Relaxed surfaces of Ba5Sn4O13 (P4/mmm)

Miller indices refer to the conventional cell with roughly a = 4.1 Å, c = 38.1 Å. A slab's termination, or an adsorbate's site, needn't be the most stable one. Unless it was free, the lattice is the bulk crystal's, which may come from another functional.

A (001) slab (10 Ba, 26 O and 8 Sn atoms), relaxed in r2SCAN with the first 30 atoms held:
44
Lattice="4.1392 0 0 0 4.1392 0 0 0 51.38" pbc="T T F"
O 2.07 0 14.103
O 0 2.07 14.103
Sn 2.07 2.07 14.099
Ba 0 0 16.166
O 2.07 2.07 16.164
O 2.07 0 18.227
O 0 2.07 18.227
Sn 2.07 2.07 18.227
Ba 0 0 20.29
O 2.07 2.07 20.29
O 2.07 0 22.353
O 0 2.07 22.353
Sn 2.07 2.07 22.353
Ba 0 0 24.415
O 2.07 2.07 24.416
O 2.07 0 26.478
O 0 2.07 26.478
Sn 2.07 2.07 26.479
Ba 0 0 28.539
O 2.07 2.07 28.542
O 2.07 0 30.602
O 0 2.07 30.602
Sn 2.07 2.07 30.606
Ba 0 0 32.652
O 2.07 2.07 32.669
O 2.07 0 34.721
O 0 2.07 34.721
Sn 2.07 2.07 34.745
Ba 0 0 36.671
O 2.07 2.07 36.805
O 2.07 2.07 7.919
Ba 0 0 8.05
O 2.07 0 9.982
O 0 2.07 9.982
Sn 2.07 2.07 9.955
O 2.07 2.07 12.036
Ba 0 0 12.058
O 0 0 39.333
Ba 2.07 2.07 39.448
Sn 0 0 41.411
O 2.07 0 41.409
O 0 2.07 41.409
Ba 2.07 2.07 43.351
O 0 0 43.456

A (112) slab (40 Ba, 104 O and 32 Sn atoms), relaxed in r2SCAN with the first 64 atoms held:
176
Lattice="5.8537 0 0 0 38.5555 0 0 0 27.3716" pbc="T T F"
Sn 2.927 13.866 11.613
O 1.463 5.497 11.808
O 4.39 5.497 11.808
Ba 0 15.906 11.926
O 2.927 15.906 11.926
O 2.927 35.173 11.925
Ba 0 35.291 11.943
O 1.463 26.321 12.045
O 4.39 26.321 12.045
Sn 2.927 17.945 12.239
Sn 2.927 37.222 12.239
O 1.463 9.568 12.433
O 4.39 9.568 12.433
Ba 0 0.598 12.536
O 2.927 0.716 12.554
Ba 0 19.983 12.553
O 2.927 19.984 12.553
O 1.463 30.392 12.671
O 4.39 30.392 12.671
O 0 3.215 12.938
Sn 2.927 22.023 12.866
Ba 2.927 3.348 12.958
O 1.463 13.645 13.059
O 4.39 13.645 13.059
Ba 0 24.06 13.179
O 2.927 24.062 13.179
Sn 0 5.252 13.251
Sn 2.927 26.102 13.492
O 0 7.303 13.566
Ba 2.927 7.32 13.569
O 1.463 17.722 13.686
O 4.39 17.722 13.686
O 1.463 37 13.686
O 4.39 37 13.686
Ba 0 28.125 13.803
O 2.927 28.142 13.806
Sn 0 9.343 13.879
Sn 2.927 30.193 14.121
O 0 11.383 14.193
Ba 2.927 11.385 14.193
O 1.463 21.8 14.312
O 4.39 21.8 14.312
Ba 0 32.097 14.413
O 2.927 32.23 14.434
Sn 0 13.422 14.506
O 1.463 5.053 14.701
O 4.39 5.053 14.701
O 0 15.461 14.819
Ba 2.927 15.462 14.819
O 0 34.729 14.818
Ba 2.927 34.847 14.836
O 1.463 25.877 14.938
O 4.39 25.877 14.938
Sn 0 17.5 15.132
Sn 0 36.778 15.132
O 1.463 9.124 15.326
O 4.39 9.124 15.326
Ba 2.927 0.154 15.429
O 0 0.272 15.447
O 0 19.539 15.445
Ba 2.927 19.539 15.445
O 1.463 29.948 15.564
O 4.39 29.948 15.564
Sn 0 21.578 15.759
O 3.598 30.004 7.071
O 5.843 12.522 7.943
Ba 5.732 28.535 7.956
Sn 0.014 10.195 8.089
O 4.282 18.446 8.1
O 1.735 37.753 8.161
Sn 2.921 31.13 8.434
O 2.76 33.102 8.514
Ba 2.943 12.116 8.561
O 0.171 16.174 8.555
O 1.54 22.688 8.703
O 4.371 22.676 8.703
Ba 5.817 33.084 8.714
Sn 0.026 14.263 8.849
O 1.364 5.846 9.045
O 4.477 5.833 9.048
Ba 2.974 16.513 8.962
Ba 2.917 35.739 9.027
O 5.708 35.6 9.069
O 1.417 26.887 9.209
O 4.404 26.874 9.216
Sn 0.156 37.636 9.348
Sn 5.699 18.474 9.407
Ba 2.965 20.734 9.363
O 1.237 30.663 9.381
O 1.465 10.218 9.513
O 4.407 10.196 9.499
O 5.669 1.043 9.587
Ba 2.95 1.099 9.587
Ba 2.933 24.676 9.747
O 0.144 20.354 9.788
Ba 5.848 3.814 9.872
O 4.288 30.966 9.864
O 4.262 14.168 9.978
Sn 0.027 22.53 9.979
O 1.536 14.002 10.073
O 2.898 3.518 10.279
Sn 2.919 5.611 10.27
O 1.477 17.936 10.543
O 5.843 24.474 10.523
Ba 5.849 7.528 10.563
Sn 5.849 26.484 10.58
O 2.926 7.741 10.734
O 4.305 37.414 10.658
O 4.439 17.933 10.887
Ba 2.909 28.381 10.891
O 5.814 28.627 10.91
O 1.362 37.383 10.945
Sn 2.933 9.687 10.979
O 2.977 11.861 11.184
Sn 5.841 30.581 11.214
O 0.14 32.647 11.333
Ba 0.009 11.686 11.478
O 4.429 22.096 11.49
O 1.412 22.156 11.532
Ba 2.915 32.535 11.671
Ba 5.841 2.91 15.701
O 4.339 13.289 15.839
O 1.503 13.349 15.881
Ba 2.936 23.759 15.894
O 3.066 2.798 16.039
Sn 2.914 4.864 16.158
O 0.05 23.584 16.188
Sn 0.006 25.758 16.392
O 4.289 36.617 16.427
O 2.887 6.818 16.462
Ba 5.836 7.064 16.481
O 1.512 17.512 16.484
O 5.853 27.704 16.637
O 1.378 36.587 16.713
Sn 2.923 8.961 16.791
O 2.916 10.971 16.849
O 4.404 17.509 16.828
Ba 2.922 27.917 16.808
Sn 5.846 29.834 17.102
O 5.825 31.927 17.093
O 4.463 21.443 17.299
Sn 2.954 12.915 17.393
O 1.335 21.277 17.394
O 1.361 4.479 17.507
Ba 2.921 31.631 17.499
Ba 0.006 10.769 17.624
O 3.071 15.091 17.583
Ba 0.023 34.346 17.784
O 2.743 34.402 17.785
O 1.48 25.249 17.872
O 4.391 25.227 17.859
O 4.164 4.782 17.991
Ba 0.038 14.711 18.008
Sn 2.772 16.971 17.965
Sn 3.083 36.365 18.024
O 1.477 8.571 18.156
O 4.344 8.558 18.162
O 1.55 29.612 18.324
O 4.291 29.599 18.327
Ba 5.844 38.262 18.344
O 2.781 38.4 18.303
Ba 0.047 18.932 18.41
Sn 2.953 21.182 18.523
Ba 2.89 2.361 18.658
O 1.444 12.769 18.669
O 4.467 12.757 18.669
O 3.098 19.271 18.816
Ba 0.016 23.328 18.811
O 5.686 2.343 18.857
Sn 5.848 4.315 18.938
O 4.662 36.248 19.21
O 1.355 16.999 19.271
Sn 2.941 25.25 19.283
Ba 2.805 6.909 19.416
O 2.917 22.923 19.429
O 0.671 5.441 20.301

A (101) slab (30 Ba, 78 O and 24 Sn atoms), relaxed in r2SCAN with the first 63 atoms held:
132
Lattice="4.1392 0 0 0 38.3327 0 0 0 29.9294" pbc="T T F"
O 0 5.976 12.24
Sn 2.07 5.952 12.237
Ba 0 24.647 12.186
O 2.07 26.697 12.409
O 2.07 8.016 12.462
Ba 0 28.735 12.63
O 0 10.071 12.685
Sn 2.07 10.067 12.684
O 2.07 12.119 12.907
O 2.07 30.792 12.854
O 0 14.171 13.13
Sn 2.07 14.171 13.13
Ba 0 32.731 13.064
O 2.07 16.222 13.353
O 0 35.378 13.352
O 0 18.272 13.576
Sn 2.07 18.272 13.576
Sn 0 37.439 13.576
O 2.07 37.439 13.576
O 0 1.167 13.799
O 2.07 20.323 13.798
O 0 22.374 14.021
Sn 2.07 22.374 14.021
Ba 0 3.814 14.087
O 2.07 24.425 14.244
O 2.07 5.753 14.298
Ba 0 7.81 14.521
O 0 26.474 14.466
Sn 2.07 26.478 14.467
O 2.07 9.847 14.742
O 2.07 28.529 14.69
O 0 30.569 14.911
Sn 2.07 30.592 14.914
Ba 0 11.898 14.965
O 2.07 32.641 15.136
O 2.07 13.948 15.188
Ba 0 15.998 15.41
Ba 2.07 35.273 15.422
O 2.07 18.049 15.633
O 0 37.215 15.633
Ba 2.07 0.825 15.844
Ba 0 20.1 15.856
O 2.07 3.457 16.13
O 2.07 22.15 16.079
Ba 0 24.2 16.301
O 0 5.529 16.355
Sn 2.07 5.506 16.352
O 2.07 26.251 16.524
O 2.07 7.569 16.577
Ba 0 28.288 16.745
O 0 9.624 16.8
Sn 2.07 9.62 16.799
O 2.07 11.673 17.022
O 2.07 30.345 16.969
O 0 13.724 17.245
Sn 2.07 13.724 17.245
Ba 0 32.284 17.179
O 2.07 15.775 17.468
O 0 34.931 17.467
O 0 17.825 17.691
Sn 2.07 17.825 17.691
Sn 0 36.992 17.691
O 2.07 36.992 17.691
O 2.07 4.659 8.036
Sn 2.07 6.622 8.164
O 0 6.651 8.19
O 2.07 8.629 8.34
O 0 10.629 8.638
Sn 2.07 10.618 8.632
O 2.07 12.647 8.814
O 0 14.672 9.068
Sn 2.07 14.667 9.074
O 2.07 16.707 9.266
O 0 18.744 9.505
Sn 2.07 18.744 9.516
Ba 0 4.432 9.6
O 2.07 20.789 9.72
O 0 22.826 9.96
Sn 2.07 22.838 9.966
O 2.07 6.337 10.224
O 2.07 24.878 10.17
Ba 0 8.333 10.386
O 0 26.921 10.401
Sn 2.07 26.933 10.404
O 2.07 10.357 10.646
O 2.07 28.979 10.619
Ba 0 12.391 10.816
O 0 31.043 10.826
Sn 2.07 31.044 10.853
O 2.07 14.427 11.085
O 2.07 33.075 11.16
Ba 0 16.473 11.256
Ba 2.07 35.63 11.431
O 2.07 18.509 11.526
O 0 37.674 11.503
Ba 0 20.565 11.696
Ba 2.07 1.21 11.882
O 2.07 3.837 12.035
O 2.07 22.602 11.976
O 0 0.791 17.849
O 2.07 19.876 17.901
Ba 0 3.43 18.066
O 0 21.924 18.132
Sn 2.07 21.921 18.15
O 2.07 5.245 18.401
O 2.07 23.974 18.35
Ba 0 7.432 18.503
O 0 26.018 18.577
Sn 2.07 26.019 18.596
O 2.07 9.372 18.827
O 2.07 28.072 18.811
Ba 0 11.498 18.942
O 0 30.078 19.02
Sn 2.07 30.126 19.062
O 2.07 13.489 19.274
O 2.07 32.163 19.279
Ba 0 15.578 19.385
Ba 2.07 34.77 19.489
O 2.07 17.604 19.721
O 0 36.702 19.708
Ba 0 19.66 19.83
O 2.07 21.702 20.176
Ba 0 23.75 20.279
Ba 2.07 0.193 20.429
O 2.07 25.794 20.623
Ba 0 27.818 20.725
O 2.07 29.88 21.108
Ba 0 31.785 21.221
O 0 34.286 21.38
Sn 0 36.256 21.746
O 2.07 36.251 21.754
O 0 38.22 21.975
